Relaxed point defects in Al2Hf5N3 (R-3m)

Each is one defect in a periodic cell, named by the atoms that it adds and removes. Nearby atoms may have rearranged, and its site needn't be the most stable one. Unless it was free, the lattice is the bulk crystal's, which may come from another functional.

O in place of one N atom (Al18Hf45N26O), relaxed in r2SCAN:
90
Lattice="-3.1755 3.6667 16.9414 -7.9387 -4.5834 16.9414 -1.5877 -0.9167 33.8827" pbc="T T T"
Hf -3.173 -1.832 7.195
Hf -1.586 0.918 7.196
N -1.584 -0.915 8.474
Al -3.181 -1.837 12.041
Al -1.582 0.918 12.044
Hf -4.76 -2.748 14.315
Hf -3.172 -0.003 14.302
N -6.349 -3.665 15.66
N -4.762 -0.915 15.66
N -1.584 -0.915 15.666
N -3.174 1.835 15.661
Hf -6.35 -1.832 16.944
Hf -3.172 -1.831 16.943
Hf -1.628 0.943 16.892
Hf -7.931 -4.579 16.955
Hf -4.761 0.911 16.955
N -4.761 -2.749 18.225
N -3.158 0.002 18.219
Hf -6.347 -3.665 19.581
Hf -4.762 -0.918 19.581
Hf -1.607 -0.928 19.608
Hf -3.168 1.831 19.577
Al -7.936 -4.582 21.842
Al -6.344 -1.834 21.847
Al -3.176 -1.834 21.847
Al -4.76 0.919 21.842
Hf -6.349 -3.666 24.137
Hf -7.936 -0.916 24.133
Hf -4.761 -0.915 24.136
Hf -1.586 -0.916 24.134
Hf -3.173 1.834 24.137
N -7.935 -2.748 25.416
N -4.76 -2.749 25.413
N -6.347 0.001 25.415
N -3.171 0.002 25.416
Hf -7.934 -4.581 26.694
Hf -6.346 -1.83 26.695
Hf -3.171 -1.831 26.693
Hf -4.758 0.919 26.696
Al -6.352 -3.667 28.985
Al -7.936 -0.907 28.982
Al -4.758 -0.916 28.987
Al -1.588 -0.917 28.986
Al -3.172 1.838 28.985
Hf -9.52 -1.829 31.244
Hf -6.353 -1.829 31.244
Hf -4.764 0.921 31.243
Hf -7.936 -4.582 31.251
Hf -3.172 -1.832 31.262
N -7.937 -2.751 32.607
N -4.76 -2.748 32.601
N -6.349 0.001 32.601
N -3.174 0.001 32.602
Hf -6.305 -3.64 33.832
Hf -3.173 1.785 33.833
Hf -7.937 -0.917 33.885
Hf -4.767 -0.912 33.896
O -7.936 -4.582 35.109
N -9.517 -1.845 35.161
N -6.356 -1.845 35.161
N -3.173 -1.832 35.169
N -4.753 0.931 35.161
Hf -4.768 -2.752 36.519
Hf -6.351 0.002 36.522
Hf -3.174 0.008 36.518
Hf -7.937 -2.725 36.55
Al -9.524 -3.665 38.788
Al -6.348 -3.665 38.788
Al -7.936 -0.911 38.788
Al -4.759 -0.915 38.783
Hf -7.936 -2.748 41.075
Hf -6.348 0.001 41.078
N -7.936 -4.582 42.354
N -9.522 -1.832 42.357
N -6.348 -1.831 42.356
N -4.759 0.919 42.357
Hf -9.521 -3.665 43.636
Hf -6.346 -3.664 43.631
Hf -7.934 -0.914 43.637
Hf -4.759 -0.914 43.637
Al -7.929 -2.753 45.924
Al -6.348 0.004 45.928
Hf -9.52 -3.663 48.185
Hf -7.936 -0.92 48.185
N -9.526 -1.831 49.548
N -9.532 -3.653 52.102
N -7.951 -0.915 52.102
Hf -9.504 -1.844 53.492
Al -11.111 -2.749 55.729
Hf -11.109 -2.747 60.577
